Relaxed surfaces of Ta2BS (P63/mmc)

Miller indices refer to the conventional cell with roughly a = 3.4 Å, c = 11.6 Å. A slab's termination, or an adsorbate's site, needn't be the most stable one. Unless it was free, the lattice is the bulk crystal's, which may come from another functional.

A (0001) slab (4 B, 4 S and 8 Ta atoms), relaxed in r2SCAN:
16
Lattice="3.3584 0 0 0 5.8169 0 0 0 26.392" pbc="T T F"
S 1.679 4.899 7.538
Ta 0 3.916 9.128
Ta 1.679 0.92 9.198
B 1.679 2.899 10.3
B 0 5.807 10.31
Ta 0 1.952 11.481
Ta 1.679 4.826 11.507
S 1.679 0.958 13.213
S 0 3.866 13.179
Ta 0 1.917 14.885
Ta 1.679 4.86 14.911
B 1.679 2.898 16.082
B 0 5.807 16.092
Ta 0 3.828 17.194
Ta 1.679 1.008 17.264
S 0 1.991 18.854

A (0001) slab with N added as an adsorbate (8 B, 1 N, 8 S and 16 Ta atoms), relaxed in r2SCAN with the first 18 atoms held:
33
Lattice="3.3584 5.8169 0 -3.3584 5.8169 0 0 0 26.392" pbc="T T F"
S -1.679 4.899 6.288
S 1.679 4.899 6.288
Ta 0 3.916 7.878
Ta -1.679 6.737 7.948
Ta 1.679 6.737 7.948
Ta 0 9.733 7.878
B 0 5.807 9.06
B -1.679 8.716 9.05
B 1.679 8.716 9.05
B 0 11.624 9.06
Ta 0 1.952 10.231
Ta 0 7.769 10.231
Ta -1.679 4.826 10.257
Ta 1.679 4.826 10.257
S 0 3.866 11.929
S 0 9.683 11.929
S -1.679 6.775 11.963
S 1.679 6.775 11.963
Ta -1.679 4.845 13.616
Ta 0.033 1.926 13.661
Ta 1.679 4.83 13.693
Ta -0.033 7.743 13.661
B 0.005 5.804 14.828
B 1.679 8.707 14.815
B -0.005 11.621 14.828
B -1.679 8.715 14.882
Ta 1.679 6.834 16.016
Ta -0.149 3.892 16.059
Ta -1.679 6.616 16.135
Ta 0.149 9.709 16.059
N -1.679 4.787 17.052
S -0.013 1.932 17.63
S 0.013 7.749 17.63
